Relaxed structures: P63/mmc Ti3SiC2(10-12) on F-43m ErNiSb(110)

2 cells of Ti3SiC2(10-12) on 4 of ErNiSb(110), with [1-210] along [001]; the film is strained by +1.9% and −4.1% in the plane and +0.7% along its normal. The learned potential PET-MAD placed the film on the substrate, for up to three pairs of terminations. DFT then relaxed up to 6 Å on each side of the interface, with the rest of the substrate held and the rest of the film rigid, and the same atoms of each slab alone.

The interface (40 C, 40 Er, 40 Ni, 40 Sb, 20 Si and 60 Ti atoms), relaxed in r2SCAN+rVV10:
240
Lattice="0 6.2516 0 -17.6822 0 0 0 0 48" pbc="T T F"
Sb -15.472 0.061 6.828
Sb -11.052 0.061 6.828
Sb -6.631 0.061 6.828
Sb -2.211 0.061 6.828
Er -15.475 3.178 6.883
Er -11.054 3.178 6.883
Er -6.634 3.178 6.883
Er -2.213 3.178 6.883
Ni -13.265 1.495 7.08
Ni -8.845 1.495 7.08
Ni -4.424 1.495 7.08
Ni -0.004 1.495 7.08
Sb -13.264 3.139 9.13
Sb -8.843 3.139 9.13
Sb -4.423 3.139 9.13
Sb -0.002 3.139 9.13
Ni -15.472 4.662 9.149
Ni -11.052 4.662 9.149
Ni -6.631 4.662 9.149
Ni -2.211 4.662 9.149
Er -13.262 0.001 9.154
Er -8.841 0.001 9.154
Er -4.42 0.001 9.154
Er 0 0.001 9.154
Sb -15.472 0 11.394
Sb -11.051 0 11.394
Sb -6.631 0 11.394
Sb -2.21 0 11.394
Ni -13.262 1.563 11.394
Ni -8.841 1.563 11.394
Ni -4.421 1.563 11.394
Ni 0 1.563 11.394
Er -15.472 3.126 11.394
Er -11.051 3.126 11.394
Er -6.631 3.126 11.394
Er -2.21 3.126 11.394
Er -13.262 0 13.604
Er -8.841 0 13.604
Er -4.421 0 13.604
Er 0 0 13.604
Sb -13.262 3.126 13.604
Sb -8.841 3.126 13.604
Sb -4.421 3.126 13.604
Sb 0 3.126 13.604
Ni -15.472 4.689 13.604
Ni -11.051 4.689 13.604
Ni -6.631 4.689 13.604
Ni -2.21 4.689 13.604
Sb -15.472 0 15.814
Sb -11.051 0 15.814
Sb -6.631 0 15.814
Sb -2.21 0 15.814
Ni -13.262 1.563 15.814
Ni -8.841 1.563 15.814
Ni -4.421 1.563 15.814
Ni 0 1.563 15.814
Er -15.472 3.126 15.814
Er -11.051 3.126 15.814
Er -6.631 3.126 15.814
Er -2.21 3.126 15.814
Er -13.262 0 18.024
Er -8.841 0 18.024
Er -4.421 0 18.024
Er 0 0 18.024
Sb -13.262 3.126 18.024
Sb -8.841 3.126 18.024
Sb -4.421 3.126 18.024
Sb 0 3.126 18.024
Ni -15.472 4.689 18.024
Ni -11.051 4.689 18.024
Ni -6.631 4.689 18.024
Ni -2.21 4.689 18.024
Sb -15.472 0 20.235
Sb -11.051 0 20.235
Sb -6.631 0 20.235
Sb -2.21 0 20.235
Ni -13.262 1.563 20.235
Ni -8.841 1.563 20.235
Ni -4.421 1.563 20.235
Ni 0 1.563 20.235
Er -15.472 3.126 20.235
Er -11.051 3.126 20.235
Er -6.631 3.126 20.235
Er -2.21 3.126 20.235
Er -17.652 0.041 22.442
Sb -8.852 3.101 22.446
Sb -4.416 3.149 22.426
Ni -6.657 4.681 22.408
Ni -2.171 4.698 22.415
Er -8.887 6.229 22.414
Er -4.419 6.236 22.37
Er -13.239 0.016 22.505
Sb -13.3 3.137 22.513
Sb -17.632 3.162 22.509
Ni -15.465 4.685 22.516
Ni -11.064 4.669 22.465
Ni -4.41 1.582 24.442
Sb -6.695 0.1 24.489
Sb -2.178 0.126 24.519
Sb -15.516 0.073 24.659
Ni -8.852 1.502 24.673
Ni -17.647 1.619 24.745
Ni -13.28 1.581 24.739
Er -11.026 3.108 24.663
Er -6.723 3.206 24.715
Er -2.144 3.259 24.718
Sb -10.946 6.214 24.788
Er -15.479 3.22 24.963
Er -4.497 5.946 26.394
Sb -4.421 2.835 26.625
Er -13.327 5.987 26.726
Ni -10.934 4.498 26.819
Sb -8.939 2.822 27.004
Er -0.235 6.125 26.977
Sb -12.87 2.758 27.152
Sb -0.147 3.001 27.219
Er -8.391 6.001 27.172
Ni -6.625 3.434 27.628
Ni -2.47 3.968 27.788
Ni -15.757 4.571 27.8
C -14.668 3.102 28.459
C -14.793 6.098 28.523
Si -2.698 6.158 28.508
Ti -4.836 1.455 28.98
Ti -4.847 4.665 29.009
C -6.236 6.218 29.141
C -6.169 3.072 29.418
Ti -13.923 1.449 29.469
Ti -13.826 4.606 29.635
Ti -7.594 1.562 29.831
Si -3.075 3.089 29.794
Ti -1.168 1.476 29.905
Ti -16.288 3.052 29.851
Ti -7.594 4.605 29.911
Ti -16.309 6.171 29.919
Ti -1.15 4.678 29.981
C -9.046 6.172 30.119
C -9.035 3.088 30.29
Ti -10.248 1.507 30.757
Ti -10.309 4.624 30.754
Si -12.332 0.034 30.991
C -15.405 1.497 30.966
Si -12.333 2.934 31.015
C -15.379 4.611 31.013
C -0.328 3.073 31.074
C -0.355 6.207 31.139
Si -3.511 1.264 31.218
Si -3.537 4.839 31.292
Ti -5.538 3.068 31.375
Ti -5.674 6.205 31.362
C -6.915 1.522 31.862
C -6.911 4.623 31.878
Ti -14.625 3.052 32.209
Ti -14.632 6.193 32.212
Ti -17.119 1.518 32.328
Ti -17.111 4.618 32.344
Ti -8.324 3.069 32.367
Ti -8.332 6.197 32.358
Ti -1.923 3.07 32.468
Ti -1.846 6.204 32.577
C -9.761 1.503 32.808
C -9.784 4.637 32.802
Ti -11.034 3.067 33.36
Ti -11.028 6.201 33.354
C -16.179 3.065 33.572
C -16.182 6.194 33.574
Si -13.088 1.492 33.653
C -1.124 1.533 33.69
Si -4.262 3.087 33.682
Si -13.095 4.642 33.69
C -1.127 4.615 33.694
Si -4.273 6.21 33.667
Ti -6.346 1.508 33.884
Ti -6.347 4.635 33.887
C -7.61 3.063 34.423
C -7.61 6.189 34.423
Ti -15.419 1.501 34.736
Ti -15.419 4.627 34.736
Ti -9.045 1.51 34.909
Ti -0.203 3.073 34.908
Ti -9.045 4.636 34.909
Ti -0.203 6.199 34.908
Ti -2.673 1.52 35.079
Ti -2.673 4.646 35.079
C -10.485 3.083 35.391
C -10.485 6.209 35.391
Ti -11.769 1.518 35.919
Ti -11.769 4.644 35.919
C -16.961 1.509 36.129
C -16.961 4.635 36.129
Si -5.017 1.509 36.181
Si -13.848 3.07 36.168
C -1.899 3.078 36.241
Si -5.017 4.635 36.181
Si -13.848 6.195 36.168
C -1.899 6.203 36.241
Ti -7.082 3.073 36.431
Ti -7.082 6.199 36.431
C -8.352 1.511 36.983
C -8.352 4.637 36.983
Ti -16.188 3.075 37.291
Ti -16.188 6.201 37.291
Ti -9.794 3.077 37.439
Ti -9.794 6.202 37.439
Ti -0.966 1.513 37.497
Ti -0.966 4.639 37.497
Ti -3.453 3.076 37.575
Ti -3.453 6.202 37.575
C -11.23 1.514 37.942
C -11.23 4.64 37.942
Ti -12.534 3.079 38.44
Ti -12.534 6.205 38.44
Si -14.604 1.512 38.714
Si -5.768 3.073 38.725
C -0.044 3.075 38.742
Si -14.604 4.638 38.714
Si -5.768 6.199 38.725
C -0.044 6.201 38.742
C -2.691 1.512 38.805
C -2.691 4.638 38.805
Ti -7.845 1.512 39.005
Ti -7.845 4.638 39.005
C -9.091 3.076 39.578
C -9.091 6.201 39.578
Ti -16.887 1.516 39.813
Ti -16.887 4.641 39.813
Ti -10.533 1.514 39.909
Ti -1.866 3.075 39.945
Ti -10.533 4.639 39.909
Ti -1.866 6.201 39.945
Ti -4.239 1.511 40.293
Ti -4.239 4.637 40.293
C -11.943 3.078 40.533
C -11.943 6.203 40.533
Ti -13.229 1.516 40.899
Ti -13.229 4.641 40.899
Si -15.289 3.077 41.107
C -3.429 3.072 41.137
Si -15.289 6.203 41.107
C -3.429 6.198 41.137

The strained slab of P63/mmc Ti3SiC2(10-12) alone (40 C, 20 Si and 60 Ti atoms), relaxed in r2SCAN+rVV10:
120
Lattice="0 6.2516 0 -17.6822 0 0 0 0 25.6" pbc="T T F"
Si -2.798 0.223 6.457
Si -2.798 2.856 6.457
C -14.716 3.096 6.611
C -14.716 6.234 6.611
Ti -4.982 1.539 6.742
Ti -4.772 4.665 6.868
C -6.153 3.123 7.211
C -6.153 6.206 7.211
Ti -13.895 4.665 7.445
Ti -13.885 1.539 7.461
Ti -7.59 1.539 7.837
Ti -16.28 3.101 7.778
Ti -7.546 4.664 7.814
Ti -16.28 6.229 7.778
Ti -1.151 1.54 7.921
Ti -1.359 4.666 7.876
C -9.011 3.098 8.17
C -9.011 6.232 8.17
Ti -10.269 1.54 8.732
Ti -10.248 4.665 8.719
C -15.426 1.539 8.925
Si -3.465 1.538 8.851
C -15.43 4.665 8.918
Si -12.319 3.129 8.96
C -0.419 3.126 8.999
Si -12.319 6.201 8.959
C -0.419 6.205 8.999
Si -3.527 4.666 9.13
Ti -5.584 3.094 9.297
Ti -5.585 6.235 9.297
C -6.883 1.538 9.798
C -6.885 4.664 9.789
Ti -14.657 3.102 10.128
Ti -14.658 6.227 10.128
Ti -17.155 4.665 10.245
Ti -17.135 1.539 10.269
Ti -8.315 3.101 10.296
Ti -8.315 6.226 10.296
Ti -1.935 3.096 10.463
Ti -1.935 6.238 10.463
C -9.757 1.54 10.756
C -9.754 4.666 10.754
Ti -11.023 3.106 11.291
Ti -11.023 6.231 11.291
C -16.204 3.099 11.493
C -16.204 6.226 11.493
Si -13.098 1.54 11.595
C -1.154 1.542 11.611
Si -4.268 3.123 11.578
Si -13.096 4.667 11.582
C -1.149 4.668 11.604
Si -4.268 6.212 11.577
Ti -6.34 1.536 11.82
Ti -6.354 4.662 11.817
C -7.62 3.093 12.351
C -7.62 6.219 12.351
Ti -15.429 1.532 12.665
Ti -15.429 4.657 12.665
Ti -9.056 1.541 12.837
Ti -0.214 3.104 12.837
Ti -9.056 4.666 12.837
Ti -0.214 6.229 12.837
Ti -2.683 1.551 13.008
Ti -2.683 4.676 13.008
C -10.495 3.114 13.32
C -10.495 6.24 13.32
Ti -11.779 1.548 13.848
Ti -11.779 4.674 13.848
C -16.971 1.539 14.058
Si -5.027 1.54 14.109
Si -13.858 3.1 14.096
C -16.971 4.665 14.058
Si -5.027 4.665 14.109
Si -13.858 6.226 14.096
C -1.91 3.108 14.17
C -1.91 6.234 14.17
Ti -7.093 3.103 14.36
Ti -7.093 6.229 14.36
C -8.362 1.542 14.912
C -8.362 4.667 14.912
Ti -16.198 3.106 15.22
Ti -16.198 6.231 15.22
Ti -0.976 1.544 15.426
Ti -9.804 3.107 15.368
Ti -0.976 4.669 15.426
Ti -9.804 6.233 15.368
Ti -3.464 3.106 15.504
Ti -3.464 6.232 15.504
C -11.24 1.545 15.87
C -11.24 4.67 15.87
Ti -12.544 3.109 16.368
Ti -12.544 6.235 16.368
Si -14.614 1.542 16.642
Si -14.614 4.668 16.642
C -2.702 1.542 16.734
Si -5.778 3.103 16.654
C -0.054 3.106 16.671
C -2.702 4.668 16.734
Si -5.778 6.229 16.654
C -0.054 6.232 16.671
Ti -7.855 1.543 16.933
Ti -7.855 4.668 16.933
C -9.101 3.106 17.507
C -9.101 6.232 17.507
Ti -16.897 1.546 17.742
Ti -16.897 4.672 17.742
Ti -10.543 1.544 17.838
Ti -10.543 4.67 17.838
Ti -1.876 3.106 17.874
Ti -1.876 6.231 17.874
Ti -4.25 1.541 18.222
Ti -4.25 4.667 18.222
C -11.953 3.108 18.462
C -11.953 6.234 18.462
Ti -13.239 1.546 18.828
Ti -13.239 4.672 18.828
Si -15.299 3.107 19.036
Si -15.299 6.233 19.036
C -3.439 3.103 19.065
C -3.439 6.229 19.065

The interface (40 C, 40 Er, 40 Ni, 40 Sb, 20 Si and 60 Ti atoms), relaxed in r2SCAN+rVV10:
240
Lattice="0 6.2516 0 -17.6822 0 0 0 0 50.4" pbc="T T F"
Sb -15.472 0.061 7.143
Sb -11.052 0.061 7.143
Sb -6.631 0.061 7.143
Sb -2.211 0.061 7.143
Er -15.475 3.178 7.198
Er -11.054 3.178 7.198
Er -6.634 3.178 7.198
Er -2.213 3.178 7.198
Ni -13.265 1.495 7.395
Ni -8.845 1.495 7.395
Ni -4.424 1.495 7.395
Ni -0.004 1.495 7.395
Sb -13.264 3.139 9.445
Sb -8.843 3.139 9.445
Sb -4.423 3.139 9.445
Sb -0.002 3.139 9.445
Er -13.262 0.001 9.469
Er -8.841 0.001 9.469
Er -4.42 0.001 9.469
Er 0 0.001 9.469
Ni -15.472 4.662 9.464
Ni -11.052 4.662 9.464
Ni -6.631 4.662 9.464
Ni -2.211 4.662 9.464
Sb -15.472 0 11.708
Sb -11.051 0 11.708
Sb -6.631 0 11.708
Sb -2.21 0 11.708
Ni -13.262 1.563 11.708
Ni -8.841 1.563 11.708
Ni -4.421 1.563 11.708
Ni 0 1.563 11.708
Er -15.472 3.126 11.708
Er -11.051 3.126 11.708
Er -6.631 3.126 11.708
Er -2.21 3.126 11.708
Er -13.262 0 13.919
Er -8.841 0 13.919
Er -4.421 0 13.919
Er 0 0 13.919
Sb -13.262 3.126 13.919
Sb -8.841 3.126 13.919
Sb -4.421 3.126 13.919
Sb 0 3.126 13.919
Ni -15.472 4.689 13.919
Ni -11.051 4.689 13.919
Ni -6.631 4.689 13.919
Ni -2.21 4.689 13.919
Sb -15.472 0 16.129
Sb -11.051 0 16.129
Sb -6.631 0 16.129
Sb -2.21 0 16.129
Ni -13.262 1.563 16.129
Ni -8.841 1.563 16.129
Ni -4.421 1.563 16.129
Ni 0 1.563 16.129
Er -15.472 3.126 16.129
Er -11.051 3.126 16.129
Er -6.631 3.126 16.129
Er -2.21 3.126 16.129
Er -13.262 0 18.339
Er -8.841 0 18.339
Er -4.421 0 18.339
Er 0 0 18.339
Sb -13.262 3.126 18.339
Sb -8.841 3.126 18.339
Sb -4.421 3.126 18.339
Sb 0 3.126 18.339
Ni -15.472 4.689 18.339
Ni -11.051 4.689 18.339
Ni -6.631 4.689 18.339
Ni -2.21 4.689 18.339
Sb -15.472 0 20.55
Sb -11.051 0 20.55
Sb -6.631 0 20.55
Sb -2.21 0 20.55
Ni -13.262 1.563 20.55
Ni -8.841 1.563 20.55
Ni -4.421 1.563 20.55
Ni 0 1.563 20.55
Er -15.472 3.126 20.55
Er -11.051 3.126 20.55
Er -6.631 3.126 20.55
Er -2.21 3.126 20.55
Er -17.649 -0.001 22.747
Sb -17.627 3.134 22.713
Sb -4.463 3.156 22.72
Ni -2.211 4.724 22.681
Er -4.453 0.019 22.758
Sb -13.235 3.107 22.764
Sb -8.869 3.113 22.775
Ni -15.441 4.694 22.751
Ni -11.051 4.671 22.788
Ni -6.663 4.702 22.756
Er -13.237 6.24 22.808
Er -8.87 6.25 22.794
Er -2.175 3.077 24.75
Sb -2.201 0.067 24.875
Ni -17.634 1.561 24.923
Ni -4.463 1.625 24.912
Sb -15.455 0.023 25.025
Sb -6.707 0.028 25.003
Ni -8.866 1.506 25.035
Er -15.391 3.127 24.965
Er -11.075 3.108 25.042
Er -6.696 3.154 24.971
Ni -13.24 1.461 25.051
Sb -11.02 6.238 25.108
Ni -2.167 4.715 26.744
Sb -4.358 3.411 26.943
Sb -17.674 3.294 26.992
Ni -15.458 4.673 27.023
Ni -11.062 4.554 27.119
Er -4.576 0.283 27.208
Ni -6.588 4.735 27.188
Er -17.656 0.221 27.314
Sb -8.812 3.023 27.258
Er -13.267 6.222 27.33
Sb -13.299 3.108 27.359
Er -8.841 6.063 27.563
Ti -2.134 2.359 28.577
Ti -2.367 5.319 28.861
C -1.274 0.681 29.514
Si -4.643 2.232 29.471
Ti -6.906 3.906 29.62
C -1.418 3.794 29.75
Ti -6.851 0.79 29.79
Si -4.838 5.406 30.001
C -8.211 5.479 30.105
C -8.109 2.335 30.297
Ti -9.512 3.893 30.826
Ti -9.512 0.798 30.89
Ti -2.999 0.717 30.968
Ti -0.553 2.246 30.955
Ti -0.546 5.366 30.958
Ti -3.073 3.781 31.06
C -10.978 2.347 31.212
C -10.966 5.504 31.22
Si -14.305 5.674 31.682
Ti -12.198 0.776 31.764
Ti -12.164 3.943 31.758
Si -5.391 0.764 31.949
C -17.292 3.794 32.026
Si -5.453 3.872 32.03
C -17.285 0.691 32.054
C -2.255 2.249 32.179
C -2.244 5.395 32.171
Ti -7.501 2.33 32.323
Ti -7.524 5.444 32.283
Si -14.553 3.507 32.359
C -8.811 3.889 32.838
C -8.805 0.755 32.858
Ti -16.555 2.232 33.22
Ti -16.491 5.367 33.168
Ti -1.361 0.692 33.391
Ti -10.253 2.328 33.359
Ti -1.365 3.834 33.399
Ti -10.249 5.44 33.357
Ti -3.864 2.274 33.51
Ti -3.852 5.415 33.491
C -11.733 0.757 33.794
C -11.675 3.88 33.81
Ti -13.017 5.413 34.296
Ti -12.984 2.326 34.355
Si -6.203 2.313 34.636
C -0.441 2.274 34.585
Si -6.2 5.404 34.598
C -0.418 5.401 34.581
Si -15.04 0.725 34.701
C -3.099 0.717 34.677
Si -15.062 3.823 34.733
C -3.095 3.85 34.678
Ti -8.256 0.729 34.899
Ti -8.267 3.862 34.905
C -9.57 2.282 35.423
C -9.57 5.407 35.423
Ti -17.38 0.72 35.737
Ti -17.38 3.846 35.737
Ti -11.006 0.729 35.909
Ti -2.164 2.292 35.909
Ti -11.006 3.855 35.909
Ti -2.164 5.418 35.909
Ti -4.633 0.739 36.08
Ti -4.633 3.865 36.08
C -12.445 2.302 36.392
C -12.445 5.428 36.392
Ti -13.722 0.737 36.9
Ti -13.722 3.863 36.9
C -1.224 0.728 37.112
C -1.224 3.854 37.112
Si -15.797 2.287 37.163
Si -15.797 5.413 37.163
C -3.839 2.296 37.254
C -3.839 5.422 37.254
Si -7.007 0.731 37.434
Ti -9.095 2.292 37.397
Si -7.007 3.856 37.434
Ti -9.095 5.418 37.397
C -10.336 0.73 37.962
C -10.336 3.856 37.962
Ti -0.431 2.294 38.265
Ti -0.431 5.42 38.265
Ti -11.752 2.295 38.427
Ti -11.752 5.42 38.427
Ti -2.848 0.73 38.473
Ti -2.848 3.856 38.473
Ti -5.277 2.295 38.746
Ti -5.277 5.42 38.746
C -13.165 0.732 38.923
C -13.165 3.858 38.923
Ti -14.453 2.297 39.388
Ti -14.453 5.423 39.388
Si -16.482 0.733 39.524
Si -16.482 3.858 39.524
Si -7.65 2.292 39.563
Si -7.65 5.418 39.563
C -1.875 2.293 39.723
C -1.875 5.419 39.723
C -4.504 0.73 39.893
C -4.504 3.856 39.893
Ti -9.795 0.73 39.959
Ti -9.795 3.856 39.959
C -11.037 2.294 40.562
C -11.037 5.42 40.562
Ti -12.5 0.732 40.896
Ti -1.005 0.731 40.87
Ti -3.526 2.294 40.947
Ti -12.5 3.857 40.896
Ti -1.005 3.857 40.87
Ti -3.526 5.42 40.947
C -13.967 2.295 41.466
C -13.967 5.42 41.466
Ti -15.278 0.733 41.8
Ti -15.278 3.859 41.8
C -2.7 0.733 42.321
C -2.7 3.858 42.321
Si -17.265 2.292 42.595
Si -17.265 5.418 42.595
Ti -1.93 2.297 43.297
Ti -1.93 5.423 43.297

The strained slab of P63/mmc Ti3SiC2(10-12) alone (40 C, 20 Si and 60 Ti atoms), relaxed in r2SCAN+rVV10:
120
Lattice="0 6.2516 0 -17.6822 0 0 0 0 28" pbc="T T F"
Ti -2.262 2.277 6.606
Ti -2.268 5.428 6.609
Si -4.656 2.216 7.204
Si -4.659 5.553 7.202
C -1.488 0.726 7.596
C -1.512 3.852 7.581
Ti -6.691 0.771 8.009
Ti -6.664 3.893 7.98
C -7.968 2.347 8.398
C -7.965 5.451 8.401
Ti -3.179 0.732 9.022
Ti -9.428 0.785 8.981
Ti -0.679 2.284 8.981
Ti -9.416 3.906 8.972
Ti -3.197 3.858 8.994
Ti -0.676 5.416 8.975
C -10.907 2.365 9.284
C -10.88 5.503 9.304
Ti -12.131 0.776 9.839
Ti -12.114 3.958 9.854
Si -14.271 5.728 9.906
C -17.385 0.721 10.05
C -17.399 3.837 10.022
C -2.371 2.3 10.179
Si -5.441 3.881 10.224
C -2.367 5.42 10.179
Si -5.441 0.758 10.251
Si -14.527 3.502 10.417
Ti -7.502 2.331 10.486
Ti -7.498 5.454 10.483
C -8.803 0.768 10.969
C -8.799 3.891 10.967
Ti -16.615 2.266 11.22
Ti -16.558 5.382 11.176
Ti -1.408 0.723 11.434
Ti -1.412 3.861 11.427
Ti -10.241 2.33 11.451
Ti -10.233 5.455 11.457
Ti -3.876 2.309 11.611
Ti -3.878 5.43 11.61
C -11.718 0.771 11.877
C -11.665 3.892 11.895
Ti -12.973 2.339 12.434
Ti -12.998 5.428 12.387
C -0.467 2.298 12.633
C -0.446 5.426 12.629
Si -15.051 0.746 12.717
C -3.1 0.743 12.758
Si -6.207 2.305 12.762
Si -15.079 3.815 12.783
C -3.099 3.871 12.758
Si -6.208 5.451 12.761
Ti -8.269 0.749 13.011
Ti -8.261 3.876 13.014
C -9.575 2.301 13.498
C -9.575 5.427 13.498
Ti -17.384 0.74 13.811
Ti -17.384 3.865 13.811
Ti -11.01 0.749 13.984
Ti -2.168 2.312 13.983
Ti -11.01 3.874 13.984
Ti -2.168 5.437 13.983
Ti -4.638 0.759 14.154
Ti -4.638 3.885 14.154
C -12.449 2.322 14.466
C -12.449 5.448 14.466
Ti -13.726 0.757 14.975
Ti -13.726 3.883 14.975
C -1.228 0.748 15.187
Si -15.801 2.307 15.238
C -1.228 3.874 15.187
Si -15.801 5.433 15.238
C -3.844 2.316 15.328
C -3.844 5.442 15.328
Si -7.012 0.75 15.508
Ti -9.099 2.312 15.472
Si -7.012 3.876 15.508
Ti -9.099 5.437 15.472
C -10.341 0.75 16.037
C -10.341 3.876 16.037
Ti -0.435 2.314 16.339
Ti -0.435 5.44 16.339
Ti -2.852 0.75 16.548
Ti -11.756 2.314 16.501
Ti -2.852 3.876 16.548
Ti -11.756 5.44 16.501
Ti -5.281 2.314 16.82
Ti -5.281 5.44 16.82
C -13.169 0.752 16.997
C -13.169 3.878 16.997
Ti -14.457 2.317 17.463
Ti -14.457 5.442 17.463
Si -16.486 0.753 17.599
Si -7.654 2.312 17.638
Si -16.486 3.878 17.599
Si -7.654 5.438 17.638
C -1.879 2.313 17.797
C -1.879 5.439 17.797
Ti -9.799 0.75 18.034
C -4.508 0.75 17.967
Ti -9.799 3.875 18.034
C -4.508 3.876 17.967
C -11.041 2.314 18.636
C -11.041 5.439 18.636
Ti -1.009 0.751 18.944
Ti -1.009 3.877 18.944
Ti -12.505 0.752 18.97
Ti -3.53 2.314 19.022
Ti -12.505 3.877 18.97
Ti -3.53 5.44 19.022
C -13.972 2.314 19.54
C -13.972 5.44 19.54
Ti -15.282 0.753 19.875
Ti -15.282 3.879 19.875
C -2.704 0.752 20.396
C -2.704 3.878 20.396
Si -17.269 2.312 20.669
Si -17.269 5.438 20.669
Ti -1.934 2.317 21.372
Ti -1.934 5.443 21.372
